Relaxed surfaces of ZnAgGaTe3 (I-42d)

Miller indices refer to the conventional cell with roughly a = 6.2 Å, c = 36.7 Å. A slab's termination, or an adsorbate's site, needn't be the most stable one. Unless it was free, the lattice is the bulk crystal's, which may come from another functional.

A (110) slab (12 Ag, 12 Ga, 36 Te and 12 Zn atoms), relaxed in r2SCAN:
72
Lattice="8.8655 0 0 -4.4328 18.2921 0 0 0 25.6907" pbc="T T F"
Te -2.399 13.702 6.691
Te 6.708 1.249 6.761
Te 6.812 7.648 7.233
Te 2.128 7.776 7.183
Te 2.223 13.932 7.336
Te 2.25 1.46 7.369
Ga 4.462 12.695 7.823
Zn 4.619 0.354 7.916
Ag 4.418 6.523 7.931
Ag -0.208 12.697 7.919
Zn 8.756 0.29 7.963
Ga 0.092 6.47 7.987
Ag 6.596 2.525 9.196
Ag -2.225 14.911 9.158
Te -0.024 4.337 9.438
Zn -2.189 9.11 9.403
Zn 2.234 9.126 9.439
Te 4.466 10.621 9.376
Ga 2.25 2.953 9.53
Te 4.465 4.383 9.615
Ga 2.153 15.242 9.61
Te -0.032 16.709 9.624
Te 0.003 10.608 9.673
Te 4.408 16.641 9.707
Ag -0.024 6.091 11.604
Te 2.326 7.578 11.638
Te 6.543 7.637 11.63
Te 2.189 1.421 11.702
Ga 4.462 5.999 11.733
Ag 4.46 12.135 11.711
Te -2.117 13.696 11.734
Te 6.673 1.363 11.765
Ga 0.016 12.135 11.831
Te 2.166 13.687 11.765
Zn -0.035 18.215 11.831
Zn 4.457 18.179 11.86
Zn 2.24 9.033 13.831
Ga 6.665 2.989 13.86
Te -0.05 4.541 13.926
Zn 6.614 9.069 13.86
Te 0.024 10.509 13.926
Ag 2.244 2.989 13.98
Te 4.532 4.55 13.956
Te 4.405 10.568 13.988
Ga -2.187 15.145 13.957
Ag 2.192 15.237 14.086
Te 4.543 16.724 14.053
Te -0.106 16.783 14.061
Te 6.652 1.462 16.018
Te 2.191 7.495 15.984
Ga -0.064 6.096 16.08
Te 6.617 7.563 16.067
Te -2.184 13.529 16.075
Ga 4.466 12.099 16.161
Te 2.249 1.475 16.314
Te 2.193 13.483 16.253
Zn -4.416 18.272 16.252
Zn 0.027 18.256 16.288
Ag 4.424 5.765 16.533
Ag -0.054 11.671 16.495
Zn 2.107 9.436 17.728
Ga 2.308 15.616 17.704
Ag 6.442 3.551 17.772
Zn -2.03 9.5 17.774
Ag -2.231 15.669 17.76
Ga 2.246 3.549 17.867
Te 4.466 10.606 18.321
Te 0.006 4.786 18.355
Te 0.162 16.794 18.458
Te 4.344 16.922 18.507
Te 0.059 10.395 18.93
Te 4.25 4.556 19

A (105) slab (12 Ag, 12 Ga, 36 Te and 12 Zn atoms), relaxed in r2SCAN with the first 28 atoms held:
72
Lattice="6.2689 0 0 -3.1344 24.0877 0 0 0 28.3995" pbc="T T F"
Zn 3.134 11.852 11.512
Te 4.764 9.769 11.678
Ag 3.134 7.558 11.961
Te 4.764 5.32 12.107
Ag 3.134 3.082 12.253
Te 4.764 0.871 12.535
Zn 0 22.876 12.702
Te 1.482 20.697 12.981
Ga 0 18.51 13.089
Te 1.567 16.384 13.25
Ag 0 14.106 13.443
Te 1.653 11.91 13.707
Zn 0 9.812 13.892
Te 1.505 7.618 14.189
Ga 0 5.446 14.279
Te 1.505 3.28 14.487
Ga 0 1.114 14.695
Te -1.629 23.03 14.785
Zn 3.134 20.836 15.082
Te -1.482 18.738 15.267
Ag 3.134 16.543 15.531
Te -1.567 14.264 15.724
Ga 3.134 12.139 15.885
Te 4.616 9.951 15.993
Zn 3.134 7.773 16.272
Te 4.764 5.69 16.439
Ag 3.134 3.479 16.721
Te 4.764 1.241 16.867
Te -0.992 9.389 7.039
Te 4.82 4.926 7.727
Ag 3.26 10.783 7.893
Ag 3.636 7.426 7.998
Te 1.564 20.565 7.98
Te 4.799 0.674 8.154
Zn 3.567 2.909 8.671
Te 1.804 16.027 8.817
Ga 0.449 22.609 8.9
Ag 0.524 18.421 9.262
Ga -0.085 9.504 9.458
Te 1.423 11.746 9.498
Te 1.513 7.391 9.719
Zn 0.353 14.162 9.772
Ga -0.045 5.255 9.879
Te 1.442 3.031 10.086
Zn 0.046 0.801 10.344
Ag 2.732 20.538 10.482
Te -1.545 22.707 10.547
Te -1.619 18.452 10.972
Ga 3.097 16.314 11.068
Te -1.723 14.086 11.29
Te 1.565 20.989 17.211
Ag -0.201 23.232 17.167
Zn 0.011 18.84 17.473
Te 1.422 16.634 17.672
Ga -0.031 14.387 17.906
Te 1.527 12.255 18.018
Te 1.587 7.963 18.426
Ag -0.366 10.156 18.475
Zn 0.046 5.775 18.636
Ga -2.721 21.206 18.841
Te 1.416 3.548 18.888
Ga -0.097 1.329 19.128
Zn 3.567 16.732 19.106
Te -1.522 19.047 19.642
Te -1.554 23.353 19.586
Ag 3.684 12.323 19.726
Ga 3.582 8.072 20.069
Te -1.365 14.769 20.109
Zn 3.57 3.662 20.296
Te 4.785 5.91 20.814
Te 4.699 10.135 20.962
Te 4.559 1.473 21.098

A (106) slab (20 Ag, 20 Ga, 60 Te and 20 Zn atoms), relaxed in r2SCAN:
120
Lattice="6.2689 0 0 0 52.4706 0 0 0 23.3345" pbc="T T F"
Te 1.377 10.966 6.845
Te 1.283 50.175 6.767
Te 1.729 6.736 6.863
Te 1.447 28.337 6.867
Te 1.664 1.983 7.006
Te 1.699 41.399 7.029
Te 1.833 46 6.955
Te 1.38 15.195 7.116
Te 1.612 36.71 7.275
Te 1.721 23.628 7.414
Te 1.575 32.492 7.421
Ag 0.492 4.412 7.529
Te 1.561 19.411 7.578
Zn 0.382 8.71 7.744
Ag 0.424 39.134 7.723
Ag 0.463 43.751 7.683
Ga 0.32 52.318 7.689
Zn 0.392 47.897 7.78
Ag 0.484 26.053 7.931
Ga 0.354 30.298 8.012
Ga 0.438 12.963 8.109
Zn 0.314 34.672 8.112
Ga 0.366 17.263 8.285
Zn 0.329 21.684 8.306
Ag 2.875 49.99 9.034
Zn 2.949 6.451 9.127
Ga 3.128 2.107 9.189
Te 4.556 4.319 9.172
Ag 2.783 10.824 9.241
Ga 2.956 41.334 9.247
Te 4.523 52.327 9.235
Te 4.57 8.614 9.337
Ag 2.672 28.184 9.34
Te 4.495 39.139 9.341
Zn 2.947 45.629 9.269
Te 4.551 43.506 9.35
Te 4.632 47.853 9.382
Ag 2.773 15.13 9.54
Ga 3.001 36.959 9.458
Te 4.564 26.016 9.598
Zn 3.08 32.506 9.63
Te 4.511 34.732 9.604
Te 4.628 12.962 9.65
Ga 3.019 23.9 9.664
Te 4.631 30.304 9.66
Zn 3.093 19.448 9.766
Te 4.51 21.631 9.798
Te 4.635 17.25 9.883
Zn 6.188 4.228 11.243
Te 1.587 2.136 11.367
Te 1.422 6.439 11.375
Zn 6.124 43.518 11.449
Ag 0.023 52.296 11.391
Ga 6.082 8.548 11.473
Ag 6.207 39.196 11.52
Te 1.544 41.463 11.526
Te 1.391 45.713 11.508
Te 1.487 49.967 11.501
Ga 6.1 47.838 11.562
Te 1.379 10.689 11.667
Te 1.537 36.924 11.667
Te 1.487 23.881 11.834
Ga 6.1 26.01 11.772
Te 1.391 28.135 11.827
Te 1.544 32.385 11.809
Ag 6.207 34.652 11.815
Ga 6.082 12.83 11.862
Ag 0.023 21.552 11.943
Zn 6.124 30.33 11.886
Te 1.422 14.938 11.96
Te 1.587 19.241 11.968
Zn 6.188 17.15 12.091
Te 4.635 4.128 13.452
Te 4.51 52.217 13.536
Zn 3.093 1.93 13.568
Te 4.628 8.415 13.684
Te 4.511 39.116 13.731
Zn 3.08 41.342 13.705
Te 4.631 43.544 13.674
Te 4.564 47.832 13.737
Ga 3.019 49.948 13.67
Ag 2.773 6.248 13.795
Ga 3.001 36.889 13.877
Te 4.57 12.764 13.997
Te 4.632 25.995 13.953
Te 4.551 30.342 13.984
Te 4.495 34.709 13.994
Ag 2.672 45.664 13.994
Ag 2.783 10.554 14.094
Ga 3.128 19.27 14.145
Te 4.523 21.521 14.1
Zn 2.947 28.219 14.065
Ga 2.956 32.514 14.088
Zn 2.949 14.927 14.208
Te 4.556 17.059 14.162
Ag 2.875 23.858 14.301
Ga 0.366 4.115 15.05
Zn 0.329 52.164 15.028
Ga 0.438 8.415 15.226
Zn 0.314 39.177 15.223
Ga 0.354 43.55 15.323
Ag 0.484 47.795 15.403
Zn 0.382 12.667 15.59
Ga 0.32 21.53 15.646
Zn 0.392 25.952 15.555
Ag 0.424 34.714 15.612
Ag 0.463 30.097 15.651
Te 1.561 1.967 15.756
Ag 0.492 16.966 15.805
Te 1.575 41.356 15.914
Te 1.721 50.22 15.92
Te 1.612 37.138 16.059
Te 1.38 6.183 16.219
Te 1.664 19.395 16.329
Te 1.699 32.449 16.306
Te 1.833 27.848 16.38
Te 1.377 10.412 16.489
Te 1.729 14.641 16.471
Te 1.447 45.511 16.468
Te 1.283 23.673 16.568

A (001) slab (8 Ag, 8 Ga, 24 Te and 8 Zn atoms), relaxed in r2SCAN with the first 28 atoms held:
48
Lattice="6.2689 0 0 0 12.5378 0 0 0 32.6921" pbc="T T F"
Te 4.702 1.505 11.773
Te 1.567 4.764 11.773
Te 4.702 7.774 11.773
Te 1.567 11.032 11.773
Ga 0 0 13.283
Ga 0 6.269 13.283
Ag 3.134 3.134 13.377
Ag 3.134 9.403 13.377
Te 1.482 1.505 14.873
Te 4.787 4.764 14.873
Te 1.482 7.774 14.873
Te 4.787 11.033 14.873
Zn 3.134 0 16.346
Zn 0 3.134 16.346
Zn 3.134 6.269 16.346
Zn 0 9.403 16.346
Te 4.64 1.653 17.819
Te 1.629 4.616 17.819
Te 4.64 7.922 17.819
Te 1.629 10.885 17.819
Ag 0 0 19.315
Ag 0 6.269 19.315
Ga 3.134 3.134 19.41
Ga 3.134 9.403 19.41
Te 1.629 1.567 20.919
Te 4.64 4.702 20.919
Te 1.629 7.836 20.919
Te 4.64 10.971 20.919
Te 1.866 1.609 8.598
Te 4.403 4.66 8.598
Te 1.866 7.878 8.598
Te 4.403 10.929 8.598
Zn 0 0 8.782
Zn 0 6.269 8.782
Ag 0 3.134 10.063
Ag 0 9.403 10.063
Ga 3.134 0 10.275
Ga 3.134 6.269 10.275
Ga 3.134 0 22.415
Ga 3.134 6.269 22.415
Ag 0 3.134 22.619
Ag 0 9.403 22.619
Zn 0 0 24.126
Te 4.423 1.594 24.105
Te 1.846 4.674 24.105
Zn 0 6.269 24.126
Te 4.423 7.863 24.105
Te 1.846 10.943 24.105
